Relaxed surfaces of CaNi4B (P6/mmm)

Miller indices refer to the conventional cell with roughly a = 5.1 Å, c = 6.8 Å. A slab's termination, or an adsorbate's site, needn't be the most stable one. Unless it was free, the lattice is the bulk crystal's, which may come from another functional.

A (10-10) slab (4 B, 4 Ca and 16 Ni atoms), relaxed in r2SCAN with the first 12 atoms held:
24
Lattice="4.9949 0 0 0 6.7755 0 0 0 22.2296" pbc="T T F"
Ca 0 3.388 6.095
Ca 0 0 6.407
Ni 2.497 1.937 6.366
Ni 2.497 4.838 6.366
B 2.497 3.388 7.613
Ni 2.497 0 7.76
Ni 1.249 1.996 8.423
Ni 3.746 1.996 8.423
Ni 1.249 4.779 8.423
Ni 3.746 4.779 8.423
Ni 0 0 9.144
B 0 3.388 9.144
Ca 2.497 0 10.574
Ni 0 1.96 10.598
Ca 2.497 3.388 10.572
Ni 0 4.816 10.598
B 0 3.388 12.02
Ni 0 0 12.401
Ni 1.247 2.062 12.774
Ni 3.748 2.062 12.774
Ni 1.247 4.713 12.774
Ni 3.748 4.713 12.774
Ni 2.497 0 13.127
B 2.497 3.388 13.328

A (10-10) slab with H added as an adsorbate (8 B, 8 Ca, 1 H and 32 Ni atoms), relaxed in r2SCAN with the first 24 atoms held:
49
Lattice="4.9949 6.7755 0 -4.9949 6.7755 0 0 0 22.2296" pbc="T T F"
B -2.497 3.388 6.398
B 2.497 3.388 6.398
Ni -2.497 6.775 6.592
Ni 2.497 6.775 6.592
Ni -1.248 2.06 6.95
Ni 1.248 2.06 6.95
Ni -1.248 4.716 6.95
Ni 1.248 4.716 6.95
Ni -1.248 8.835 6.95
Ni 1.248 8.835 6.95
Ni -1.248 11.491 6.95
Ni 1.248 11.491 6.95
Ni 0 0 7.331
Ni 0 6.775 7.331
B 0 3.388 7.693
B 0 10.163 7.693
Ni 0 1.996 9.144
Ca -2.497 3.388 9.144
Ca 2.497 3.388 9.144
Ni 0 4.779 9.144
Ca -2.497 6.775 9.144
Ca 2.497 6.775 9.144
Ni 0 8.771 9.144
Ni 0 11.555 9.144
Ni 0 0 10.605
B -0.009 3.388 10.568
Ni 0 6.775 10.605
B 0.009 10.163 10.568
Ni -1.228 1.996 11.327
Ni 1.215 1.994 11.327
Ni -1.228 4.779 11.327
Ni 1.215 4.78 11.327
Ni -1.215 8.77 11.327
Ni 1.228 8.771 11.327
Ni -1.215 11.556 11.327
Ni 1.228 11.554 11.327
B 2.497 3.387 11.988
Ni 2.497 6.734 12.022
Ni -2.497 6.816 12.022
B -2.497 3.387 12.133
Ca 0 -0.001 13.343
Ca 0 6.775 13.343
Ni 2.497 4.683 13.409
Ni -2.497 4.857 13.368
Ni 2.497 8.693 13.368
Ni -2.497 8.866 13.409
Ca -0.04 3.388 13.649
Ca 0.04 10.163 13.649
H 2.497 3.387 14.487

A (10-10) slab with H added as an adsorbate (8 B, 8 Ca, 1 H and 32 Ni atoms), relaxed in r2SCAN with the first 24 atoms held:
49
Lattice="4.9949 6.7755 0 -4.9949 6.7755 0 0 0 22.2296" pbc="T T F"
B -2.497 3.388 6.398
B 2.497 3.388 6.398
Ni -2.497 6.775 6.592
Ni 2.497 6.775 6.592
Ni -1.248 2.06 6.95
Ni 1.248 2.06 6.95
Ni -1.248 4.716 6.95
Ni 1.248 4.716 6.95
Ni -1.248 8.835 6.95
Ni 1.248 8.835 6.95
Ni -1.248 11.491 6.95
Ni 1.248 11.491 6.95
Ni 0 0 7.331
Ni 0 6.775 7.331
B 0 3.388 7.693
B 0 10.163 7.693
Ni 0 1.996 9.144
Ca -2.497 3.388 9.144
Ca 2.497 3.388 9.144
Ni 0 4.779 9.144
Ca -2.497 6.775 9.144
Ca 2.497 6.775 9.144
Ni 0 8.771 9.144
Ni 0 11.555 9.144
Ni -0.002 0.002 10.643
B -0.012 3.393 10.562
Ni -0.004 6.777 10.615
B -0.003 10.156 10.566
Ni -1.245 2.019 11.295
Ni 1.205 2.018 11.339
Ni -1.233 4.767 11.334
Ni 1.216 4.754 11.333
Ni -1.221 8.783 11.338
Ni -1.221 11.529 11.337
Ni 1.214 11.535 11.334
Ni 1.229 8.787 11.384
Ni 2.489 6.75 11.911
Ni -2.532 6.788 11.965
B 2.491 3.384 12.131
B 2.488 10.17 12.151
Ca 0.008 6.774 13.341
Ni 2.489 4.831 13.372
Ni -2.518 4.897 13.357
Ca 4.918 6.815 13.404
Ni 2.569 8.648 13.386
Ni -2.49 8.714 13.377
Ca -0.036 3.367 13.686
Ca 0.017 10.165 13.676
H 3.519 8.467 14.619

A (10-10) slab with Cl added as an adsorbate (8 B, 8 Ca, 1 Cl and 32 Ni atoms), relaxed in r2SCAN with the first 24 atoms held:
49
Lattice="4.9949 6.7755 0 -4.9949 6.7755 0 0 0 22.2296" pbc="T T F"
B -2.497 3.388 6.398
B 2.497 3.388 6.398
Ni -2.497 6.775 6.592
Ni 2.497 6.775 6.592
Ni -1.248 2.06 6.95
Ni 1.248 2.06 6.95
Ni -1.248 4.716 6.95
Ni 1.248 4.716 6.95
Ni -1.248 8.835 6.95
Ni 1.248 8.835 6.95
Ni -1.248 11.491 6.95
Ni 1.248 11.491 6.95
Ni 0 0 7.331
Ni 0 6.775 7.331
B 0 3.388 7.693
B 0 10.163 7.693
Ni 0 1.996 9.144
Ca -2.497 3.388 9.144
Ca 2.497 3.388 9.144
Ni 0 4.779 9.144
Ca -2.497 6.775 9.144
Ca 2.497 6.775 9.144
Ni 0 8.771 9.144
Ni 0 11.555 9.144
B -0.006 3.39 10.566
Ni -0.016 6.774 10.61
Ni 4.984 6.783 10.64
B 0.003 10.16 10.564
Ni -1.247 2.028 11.325
Ni 1.21 2.015 11.34
Ni -1.229 4.754 11.337
Ni 1.221 4.762 11.326
Ni -1.221 8.788 11.323
Ni -1.222 11.536 11.324
Ni 1.216 11.541 11.327
Ni 1.23 8.787 11.376
Ni 2.504 6.759 11.914
Ni -2.502 6.788 11.953
B 2.494 3.388 12.121
B 2.482 10.17 12.154
Ca 0.008 6.777 13.331
Ni 2.494 4.837 13.359
Ni -2.518 4.901 13.351
Ca 4.972 6.796 13.401
Ni -2.465 8.715 13.365
Ni 2.491 8.678 13.412
Ca 0.014 3.376 13.701
Ca -0.01 10.174 13.659
Cl 3.658 8.347 15.304

A (10-10) slab with Cl added as an adsorbate (8 B, 8 Ca, 1 Cl and 32 Ni atoms), relaxed in r2SCAN with the first 24 atoms held:
49
Lattice="4.9949 6.7755 0 -4.9949 6.7755 0 0 0 22.2296" pbc="T T F"
B -2.497 3.388 6.398
B 2.497 3.388 6.398
Ni -2.497 6.775 6.592
Ni 2.497 6.775 6.592
Ni -1.248 2.06 6.95
Ni 1.248 2.06 6.95
Ni -1.248 4.716 6.95
Ni 1.248 4.716 6.95
Ni -1.248 8.835 6.95
Ni 1.248 8.835 6.95
Ni -1.248 11.491 6.95
Ni 1.248 11.491 6.95
Ni 0 0 7.331
Ni 0 6.775 7.331
B 0 3.388 7.693
B 0 10.163 7.693
Ni 0 1.996 9.144
Ca -2.497 3.388 9.144
Ca 2.497 3.388 9.144
Ni 0 4.779 9.144
Ca -2.497 6.775 9.144
Ca 2.497 6.775 9.144
Ni 0 8.771 9.144
Ni 0 11.555 9.144
B 0 3.388 10.562
Ni -4.989 6.775 10.63
Ni -0.006 6.775 10.63
B 0 10.163 10.562
Ni 1.228 2.037 11.344
Ni -1.228 4.738 11.344
Ni -1.228 8.812 11.344
Ni 1.228 11.514 11.344
Ni -1.229 2.037 11.352
Ni 1.229 4.739 11.352
Ni 1.229 8.812 11.352
Ni -1.229 11.514 11.352
Ni -2.497 6.775 11.755
Ni 2.497 6.775 11.936
B -2.497 3.422 12.237
B -2.497 10.129 12.237
Ca -4.985 6.775 13.344
Ca -0.01 6.775 13.344
Ni 2.497 4.904 13.376
Ni -2.497 5.01 13.395
Ni -2.497 8.541 13.395
Ni 2.497 8.647 13.376
Ca 0 3.388 13.665
Ca 0 10.163 13.665
Cl -2.497 6.775 14.92

A (10-10) slab with Cl added as an adsorbate (8 B, 8 Ca, 1 Cl and 32 Ni atoms), relaxed in r2SCAN with the first 24 atoms held:
49
Lattice="4.9949 6.7755 0 -4.9949 6.7755 0 0 0 22.2296" pbc="T T F"
B -2.497 3.388 6.398
B 2.497 3.388 6.398
Ni -2.497 6.775 6.592
Ni 2.497 6.775 6.592
Ni -1.248 2.06 6.95
Ni 1.248 2.06 6.95
Ni -1.248 4.716 6.95
Ni 1.248 4.716 6.95
Ni -1.248 8.835 6.95
Ni 1.248 8.835 6.95
Ni -1.248 11.491 6.95
Ni 1.248 11.491 6.95
Ni 0 0 7.331
Ni 0 6.775 7.331
B 0 3.388 7.693
B 0 10.163 7.693
Ni 0 1.996 9.144
Ca -2.497 3.388 9.144
Ca 2.497 3.388 9.144
Ni 0 4.779 9.144
Ca -2.497 6.775 9.144
Ca 2.497 6.775 9.144
Ni 0 8.771 9.144
Ni 0 11.555 9.144
Ni 0 0 10.595
B 0.007 3.388 10.566
Ni 0 6.775 10.595
B -0.007 10.163 10.566
Ni -1.222 2.007 11.339
Ni 1.225 2.001 11.325
Ni -1.222 4.769 11.339
Ni 1.225 4.775 11.325
Ni -1.225 8.776 11.325
Ni 1.222 8.782 11.339
Ni 1.222 11.544 11.339
Ni -1.225 11.55 11.325
B -2.497 3.388 12.029
Ni -2.497 6.751 11.989
Ni 2.497 6.799 11.989
B 2.497 3.388 12.131
Ca 0 0 13.32
Ca 0 6.775 13.32
Ni -2.497 4.772 13.412
Ni 2.497 4.853 13.365
Ni -2.497 8.698 13.365
Ni 2.497 8.779 13.412
Ca 0.048 3.388 13.664
Ca -0.048 10.163 13.664
Cl -2.497 3.388 15.239

A (10-10) slab (8 B, 8 Ca and 32 Ni atoms), relaxed in r2SCAN with the first 24 atoms held:
48
Lattice="4.9949 6.7755 0 -4.9949 6.7755 0 0 0 22.2296" pbc="T T F"
B -2.497 3.388 6.398
B 2.497 3.388 6.398
Ni -2.497 6.775 6.592
Ni 2.497 6.775 6.592
Ni -1.248 2.06 6.95
Ni 1.248 2.06 6.95
Ni -1.248 4.716 6.95
Ni 1.248 4.716 6.95
Ni -1.248 8.835 6.95
Ni 1.248 8.835 6.95
Ni -1.248 11.491 6.95
Ni 1.248 11.491 6.95
Ni 0 0 7.331
Ni 0 6.775 7.331
B 0 3.388 7.693
B 0 10.163 7.693
Ni 0 1.996 9.144
Ca -2.497 3.388 9.144
Ca 2.497 3.388 9.144
Ni 0 4.779 9.144
Ca -2.497 6.775 9.144
Ca 2.497 6.775 9.144
Ni 0 8.771 9.144
Ni 0 11.555 9.144
Ni 0 0 10.613
B 0 3.388 10.567
Ni -0.002 6.776 10.61
B 0.001 10.163 10.566
Ni -1.223 2.012 11.334
Ni 1.222 2.012 11.334
Ni -1.223 4.764 11.332
Ni 1.223 4.764 11.332
Ni -1.222 8.788 11.333
Ni 1.224 8.787 11.333
Ni -1.222 11.539 11.333
Ni 1.223 11.54 11.333
Ni -2.497 6.777 11.96
Ni 2.501 6.775 11.959
B -2.497 3.39 12.14
B 2.497 3.388 12.137
Ca 0 0 13.344
Ca 0.001 6.775 13.339
Ni -2.497 4.856 13.371
Ni 2.498 4.85 13.371
Ni -2.497 8.702 13.371
Ni 2.497 8.696 13.37
Ca -0.002 3.388 13.677
Ca 0.003 10.163 13.675

A (11-22) slab with H added as an adsorbate (10 B, 10 Ca, 1 H and 40 Ni atoms), relaxed in r2SCAN with the first 33 atoms held:
61
Lattice="8.4176 0 0 0 8.6515 0 0 0 24.7127" pbc="T T F"
Ni 0.267 0 6.365
Ca 1.182 4.326 6.741
Ca 5.437 0 6.936
B 1.258 1.49 7.055
Ni 3.149 2.137 7.071
Ni 3.149 6.514 7.071
B 1.258 7.162 7.055
Ni 7.8 2.146 7.306
Ni 5.343 3.039 7.265
Ni 5.343 5.612 7.265
Ni 7.8 6.505 7.306
Ni 2.397 0 7.81
Ni 7.131 4.326 8.272
Ni 1.648 2.195 8.892
Ni 1.648 6.456 8.892
Ca 8.195 0 9.073
Ni 4.019 1.385 9.084
B 8.21 2.873 9.082
B 8.21 5.779 9.082
Ni 4.019 7.267 9.084
Ca 3.882 4.326 9.191
Ni 6.323 2.174 9.278
Ni 6.323 6.478 9.278
Ni 0.907 4.326 9.873
Ni 5.602 0 10.295
Ni 0.153 2.157 10.909
Ni 0.153 6.495 10.909
Ca 2.49 0 11.106
B 6.699 1.46 11.106
Ni 2.49 2.856 11.106
Ca 6.699 4.326 11.106
Ni 2.49 5.795 11.106
B 6.699 7.191 11.106
Ni 4.827 2.155 11.307
Ni 4.825 6.491 11.289
Ni 7.795 8.648 11.917
Ni 4.075 4.323 12.344
Ni 7.064 2.168 12.924
Ni 7.11 6.473 12.949
Ni 1.021 7.289 13.047
Ni 0.947 1.379 13.149
B 5.179 2.866 13.134
Ca 1.086 4.343 13.054
B 5.213 5.772 13.111
Ca 5.213 8.643 13.135
Ni 3.326 2.197 13.323
Ni 3.343 6.453 13.315
Ni 6.278 4.327 13.941
Ni 2.601 8.644 14.376
Ni 5.601 2.134 14.904
Ni 8.048 2.952 14.929
Ni 5.584 6.487 14.891
Ni 7.99 5.539 15.073
Ni 1.811 6.514 15.142
B 3.708 7.148 15.14
B 3.729 1.481 15.154
Ni 1.836 2.108 15.151
Ca 7.994 8.539 15.293
Ca 3.791 4.317 15.485
Ni 4.71 8.632 15.836
H 0.594 6.18 16.156

A (11-22) slab with H added as an adsorbate (10 B, 10 Ca, 1 H and 40 Ni atoms), relaxed in r2SCAN with the first 33 atoms held:
61
Lattice="8.4176 0 0 0 8.6515 0 0 0 24.7127" pbc="T T F"
Ni 0.267 0 6.365
Ca 1.182 4.326 6.741
Ca 5.437 0 6.936
B 1.258 1.49 7.055
Ni 3.149 2.137 7.071
Ni 3.149 6.514 7.071
B 1.258 7.162 7.055
Ni 7.8 2.146 7.306
Ni 5.343 3.039 7.265
Ni 5.343 5.612 7.265
Ni 7.8 6.505 7.306
Ni 2.397 0 7.81
Ni 7.131 4.326 8.272
Ni 1.648 2.195 8.892
Ni 1.648 6.456 8.892
Ca 8.195 0 9.073
Ni 4.019 1.385 9.084
B 8.21 2.873 9.082
B 8.21 5.779 9.082
Ni 4.019 7.267 9.084
Ca 3.882 4.326 9.191
Ni 6.323 2.174 9.278
Ni 6.323 6.478 9.278
Ni 0.907 4.326 9.873
Ni 5.602 0 10.295
Ni 0.153 2.157 10.909
Ni 0.153 6.495 10.909
Ca 2.49 0 11.106
B 6.699 1.46 11.106
Ni 2.49 2.856 11.106
Ca 6.699 4.326 11.106
Ni 2.49 5.795 11.106
B 6.699 7.191 11.106
Ni 4.829 2.158 11.304
Ni 4.826 6.492 11.299
Ni 7.786 -0.001 11.916
Ni 4.077 4.324 12.335
Ni 7.067 2.173 12.934
Ni 7.082 6.472 12.942
Ca 1.098 4.346 13.016
Ni 0.955 1.368 13.135
B 5.189 2.868 13.136
B 5.19 5.776 13.122
Ni 0.972 7.324 13.12
Ca 5.196 8.644 13.128
Ni 3.34 2.2 13.323
Ni 3.334 6.444 13.328
Ni 6.249 4.313 13.947
Ni 2.599 8.631 14.446
Ni 8.09 3.063 14.911
Ni 5.574 6.479 14.902
Ni 5.602 2.123 14.954
Ni 8.014 5.595 14.978
B 3.678 1.501 15.139
Ni 1.814 2.145 15.14
Ni 1.807 6.484 15.125
B 3.703 7.136 15.184
Ca 7.944 8.646 15.287
Ca 3.776 4.32 15.483
Ni 4.709 0.042 15.819
H 5.942 1.036 16.18

A (11-22) slab with Cl added as an adsorbate (10 B, 10 Ca, 1 Cl and 40 Ni atoms), relaxed in r2SCAN with the first 33 atoms held:
61
Lattice="8.4176 0 0 0 8.6515 0 0 0 24.7127" pbc="T T F"
Ni 0.267 0 6.365
Ca 1.182 4.326 6.741
Ca 5.437 0 6.936
B 1.258 1.49 7.055
Ni 3.149 2.137 7.071
Ni 3.149 6.514 7.071
B 1.258 7.162 7.055
Ni 7.8 2.146 7.306
Ni 5.343 3.039 7.265
Ni 5.343 5.612 7.265
Ni 7.8 6.505 7.306
Ni 2.397 0 7.81
Ni 7.131 4.326 8.272
Ni 1.648 2.195 8.892
Ni 1.648 6.456 8.892
Ca 8.195 0 9.073
Ni 4.019 1.385 9.084
B 8.21 2.873 9.082
B 8.21 5.779 9.082
Ni 4.019 7.267 9.084
Ca 3.882 4.326 9.191
Ni 6.323 2.174 9.278
Ni 6.323 6.478 9.278
Ni 0.907 4.326 9.873
Ni 5.602 0 10.295
Ni 0.153 2.157 10.909
Ni 0.153 6.495 10.909
Ca 2.49 0 11.106
B 6.699 1.46 11.106
Ni 2.49 2.856 11.106
Ca 6.699 4.326 11.106
Ni 2.49 5.795 11.106
B 6.699 7.191 11.106
Ni 4.817 2.154 11.282
Ni 4.828 6.496 11.304
Ni 7.794 0.007 11.917
Ni 4.078 4.325 12.345
Ni 7.061 6.482 12.917
Ni 7.138 2.177 12.961
Ca 5.219 0.006 13.129
Ni 1.037 1.338 13.066
B 5.218 2.868 13.09
Ca 1.074 4.282 13.075
B 5.175 5.788 13.129
Ni 0.943 7.268 13.148
Ni 3.331 2.202 13.318
Ni 3.322 6.447 13.317
Ni 6.273 4.322 13.919
Ni 2.618 8.638 14.36
Ni 5.579 2.166 14.872
Ni 8.042 5.717 14.921
Ni 5.599 6.509 14.902
B 3.735 1.484 15.119
Ni 1.837 6.525 15.143
Ni 1.869 2.096 15.206
Ni 7.864 3.149 15.167
B 3.73 7.151 15.155
Ca 7.974 0.067 15.318
Ca 3.819 4.33 15.483
Ni 4.717 8.649 15.83
Cl 0.493 2.262 16.906

A (11-22) slab with Cl added as an adsorbate (10 B, 10 Ca, 1 Cl and 40 Ni atoms), relaxed in r2SCAN with the first 33 atoms held:
61
Lattice="8.4176 0 0 0 8.6515 0 0 0 24.7127" pbc="T T F"
Ni 0.267 0 6.365
Ca 1.182 4.326 6.741
Ca 5.437 0 6.936
B 1.258 1.49 7.055
Ni 3.149 2.137 7.071
Ni 3.149 6.514 7.071
B 1.258 7.162 7.055
Ni 7.8 2.146 7.306
Ni 5.343 3.039 7.265
Ni 5.343 5.612 7.265
Ni 7.8 6.505 7.306
Ni 2.397 0 7.81
Ni 7.131 4.326 8.272
Ni 1.648 2.195 8.892
Ni 1.648 6.456 8.892
Ca 8.195 0 9.073
Ni 4.019 1.385 9.084
B 8.21 2.873 9.082
B 8.21 5.779 9.082
Ni 4.019 7.267 9.084
Ca 3.882 4.326 9.191
Ni 6.323 2.174 9.278
Ni 6.323 6.478 9.278
Ni 0.907 4.326 9.873
Ni 5.602 0 10.295
Ni 0.153 2.157 10.909
Ni 0.153 6.495 10.909
Ca 2.49 0 11.106
B 6.699 1.46 11.106
Ni 2.49 2.856 11.106
Ca 6.699 4.326 11.106
Ni 2.49 5.795 11.106
B 6.699 7.191 11.106
Ni 4.825 2.156 11.299
Ni 4.825 6.496 11.299
Ni 7.803 0 11.92
Ni 4.07 4.326 12.344
Ni 7.095 2.162 12.938
Ni 7.095 6.49 12.938
Ca 1.074 4.326 13.048
Ca 5.198 0 13.124
Ni 0.998 1.386 13.115
B 5.202 2.873 13.115
B 5.202 5.779 13.115
Ni 0.998 7.266 13.115
Ni 3.347 2.186 13.329
Ni 3.347 6.466 13.329
Ni 6.287 4.326 13.914
Ni 2.553 0 14.44
Ni 5.609 2.121 14.882
Ni 5.609 6.531 14.882
Ni 7.942 2.969 15.024
Ni 7.942 5.683 15.024
Ca 7.972 0 15.235
B 3.722 1.487 15.156
Ni 1.86 2.183 15.183
Ni 1.86 6.468 15.183
B 3.722 7.165 15.156
Ca 3.953 4.326 15.485
Ni 4.718 0 15.839
Cl 1.116 4.326 16.086

A (11-22) slab (10 B, 10 Ca and 40 Ni atoms), relaxed in r2SCAN with the first 33 atoms held:
60
Lattice="8.4176 0 0 0 8.6515 0 0 0 24.7127" pbc="T T F"
Ni 0.267 0 6.365
Ca 1.182 4.326 6.741
Ca 5.437 0 6.936
B 1.258 1.49 7.055
Ni 3.149 2.137 7.071
Ni 3.149 6.514 7.071
B 1.258 7.162 7.055
Ni 7.8 2.146 7.306
Ni 5.343 3.039 7.265
Ni 5.343 5.612 7.265
Ni 7.8 6.505 7.306
Ni 2.397 0 7.81
Ni 7.131 4.326 8.272
Ni 1.648 2.195 8.892
Ni 1.648 6.456 8.892
Ca 8.195 0 9.073
Ni 4.019 1.385 9.084
B 8.21 2.873 9.082
B 8.21 5.779 9.082
Ni 4.019 7.267 9.084
Ca 3.882 4.326 9.191
Ni 6.323 2.174 9.278
Ni 6.323 6.478 9.278
Ni 0.907 4.326 9.873
Ni 5.602 0 10.295
Ni 0.153 2.157 10.909
Ni 0.153 6.495 10.909
Ca 2.49 0 11.106
B 6.699 1.46 11.106
Ni 2.49 2.856 11.106
Ca 6.699 4.326 11.106
Ni 2.49 5.795 11.106
B 6.699 7.191 11.106
Ni 4.825 2.157 11.296
Ni 4.827 6.495 11.305
Ni 7.793 0.003 11.917
Ni 4.076 4.326 12.339
Ni 7.093 2.177 12.948
Ni 7.073 6.481 12.934
Ca 1.091 4.318 13.031
Ca 5.202 0.002 13.136
Ni 0.988 1.37 13.094
B 5.2 2.873 13.116
B 5.184 5.783 13.136
Ni 0.958 7.268 13.133
Ni 3.343 2.197 13.321
Ni 3.328 6.456 13.32
Ni 6.265 4.329 13.934
Ni 2.579 0.003 14.402
Ni 5.582 2.15 14.896
Ni 5.598 6.511 14.909
Ni 8.032 3.067 14.992
Ni 8.045 5.614 14.952
Ni 1.813 2.15 15.12
Ni 1.831 6.519 15.144
B 3.704 1.495 15.162
B 3.721 7.164 15.157
Ca 7.956 0.018 15.264
Ca 3.794 4.329 15.478
Ni 4.708 0.006 15.845

A (0001) slab with BCa2Ni2 beyond the crystal's formula (4 B, 5 Ca and 14 Ni atoms), relaxed in r2SCAN:
23
Lattice="4.9919 0 0 -2.4959 4.3231 0 0 0 28.5688" pbc="T T F"
Ca 0 0 7.841
Ni 2.496 0 9.51
Ni -1.248 2.162 9.51
Ni 1.248 2.162 9.51
B 2.496 1.441 10.868
B 0 2.882 10.868
Ca 0 0 10.992
Ni 2.496 0 12.29
Ni -1.248 2.162 12.29
Ni 1.248 2.162 12.29
Ca 0 0 14.284
Ni 2.496 1.441 14.284
Ni 0 2.882 14.284
Ni 2.496 0 16.279
Ni -1.248 2.162 16.279
Ni 1.248 2.162 16.279
Ca 0 0 17.577
B 2.496 1.441 17.701
B 0 2.882 17.701
Ni 2.496 0 19.059
Ni -1.248 2.162 19.059
Ni 1.248 2.162 19.059
Ca 0 0 20.727

A (0001) slab with Ca3Ni8 beyond the crystal's formula (2 B, 5 Ca and 16 Ni atoms), relaxed in r2SCAN:
23
Lattice="4.9919 0 0 -2.4959 4.3231 0 0 0 28.5688" pbc="T T F"
Ca 0 0 7.493
Ni 2.496 0 9.011
Ni -1.248 2.162 9.011
Ni 1.248 2.162 9.011
Ca 0 0 10.904
Ni 2.496 1.441 10.887
Ni 0 2.882 10.887
Ni 2.496 0 12.888
Ni -1.248 2.162 12.888
Ni 1.248 2.162 12.888
Ca 0 0 14.284
B 2.496 1.441 14.284
B 0 2.882 14.284
Ni 2.496 0 15.681
Ni -1.248 2.162 15.681
Ni 1.248 2.162 15.681
Ca 0 0 17.664
Ni 2.496 1.441 17.681
Ni 0 2.882 17.681
Ni 2.496 0 19.558
Ni -1.248 2.162 19.558
Ni 1.248 2.162 19.558
Ca 0 0 21.076

A (0001) slab with Ca4 beyond the crystal's formula (8 B, 12 Ca and 32 Ni atoms), relaxed in r2SCAN:
52
Lattice="4.9919 0 0 0 8.6462 0 0 0 35.3432" pbc="T T F"
Ca 0 6.176 8.592
Ni 2.496 6.835 10.823
Ca 2.496 4.125 11.012
Ni 0 6.03 10.993
Ca 0 0.216 11.059
Ni 2.496 8.641 12.829
Ni 1.25 2.156 12.926
Ni 3.742 2.156 12.926
Ni 0 4.317 12.853
Ni 1.27 6.49 12.925
Ni 3.721 6.49 12.925
B 2.496 1.404 14.259
B 0 2.894 14.264
Ca 2.496 4.32 14.318
B 0 5.729 14.271
B 2.496 7.264 14.293
Ca 0 8.643 14.326
Ni 1.247 6.484 15.647
Ni 3.745 6.484 15.647
Ni 2.496 0.01 15.719
Ni 1.249 2.159 15.676
Ni 3.743 2.159 15.676
Ni 0 4.316 15.695
Ca 0 0 17.672
Ni 2.496 1.499 17.679
Ni 0 2.836 17.678
Ca 2.496 4.323 17.672
Ni 0 5.81 17.666
Ni 2.496 7.147 17.665
Ni 0 4.331 19.648
Ni 2.496 8.636 19.625
Ni 1.247 2.162 19.697
Ni 3.745 2.162 19.697
Ni 1.249 6.487 19.667
Ni 3.743 6.487 19.667
Ca 0 0.003 21.018
B 2.496 1.382 21.05
Ca 2.496 4.326 21.025
B 0 2.917 21.072
B 0 5.752 21.079
B 2.496 7.242 21.085
Ni 1.27 2.156 22.419
Ni 3.721 2.156 22.419
Ni 1.25 6.49 22.417
Ni 3.742 6.49 22.417
Ni 2.496 0.005 22.514
Ni 0 4.329 22.49
Ni 0 2.616 24.35
Ca 2.496 4.521 24.331
Ca 0 8.43 24.284
Ni 2.496 1.811 24.52
Ca 0 2.47 26.751
